Relaxed structures from a DFT study of gaseous BCl2(OtBu); name: (tert-butoxy)dichloroborane

They can include metastable forms and fragments. An ion may have rearranged or come apart. Learned potentials proposed many of the starting structures.

The neutral form of BCl2(OtBu) (1 B, 4 C, 2 Cl, 9 H and 1 O atoms, singlet), relaxed in ωB97X-D3(BJ):
17
pbc="F F F"
B -0.738 2.018 -0.796
Cl 0.525 2.256 -2.014
Cl -1.959 3.283 -0.662
C 1.386 0.178 0.6
C -0.026 -0.222 0.176
C -0.035 -1.023 -1.125
C -0.724 -0.998 1.291
O -0.843 0.975 0.017
H 1.907 0.729 -0.194
H 1.97 -0.725 0.833
H 1.348 0.807 1.503
H 0.474 -0.485 -1.936
H -1.07 -1.236 -1.433
H 0.483 -1.982 -0.969
H -0.758 -0.397 2.211
H -1.756 -1.242 0.998
H -0.184 -1.934 1.499

The cation of BCl2(OtBu) (1 B, 4 C, 2 Cl, 9 H and 1 O atoms, charge +1, doublet), relaxed in ωB97X-D3(BJ):
17
pbc="F F F"
B -0.607 2.209 -0.205
Cl -2.276 2.583 -0.216
Cl 0.657 3.212 0.373
C 1.631 -0.247 -0.027
C -0.061 -0.235 -0.15
C -0.389 -1.388 -1.096
C -0.632 -0.307 1.252
O -0.251 0.956 -0.779
H 2.042 -0.139 -1.036
H 1.818 -1.236 0.412
H 1.9 0.584 0.634
H 0.083 -1.253 -2.078
H -1.483 -1.402 -1.228
H -0.068 -2.341 -0.654
H -0.284 0.524 1.883
H -1.732 -0.265 1.184
H -0.349 -1.255 1.729

The anion of BCl2(OtBu) (1 B, 4 C, 2 Cl, 9 H and 1 O atoms, charge -1, doublet), relaxed in ωB97X-D3(BJ):
17
pbc="F F F"
B -1.987 0.978 -0.21
Cl -2.8 1.953 -1.589
Cl -2.694 1.538 1.47
C 1.697 0.542 -0.015
C 0.273 -0.026 -0.035
C 0.128 -1.044 -1.175
C -0.045 -0.689 1.312
O -0.577 1.084 -0.281
H 1.912 1.048 -0.97
H 2.443 -0.256 0.142
H 1.792 1.283 0.794
H 0.372 -0.566 -2.137
H -0.916 -1.389 -1.22
H 0.794 -1.912 -1.026
H 0.022 0.051 2.124
H -1.073 -1.082 1.305
H 0.659 -1.515 1.513
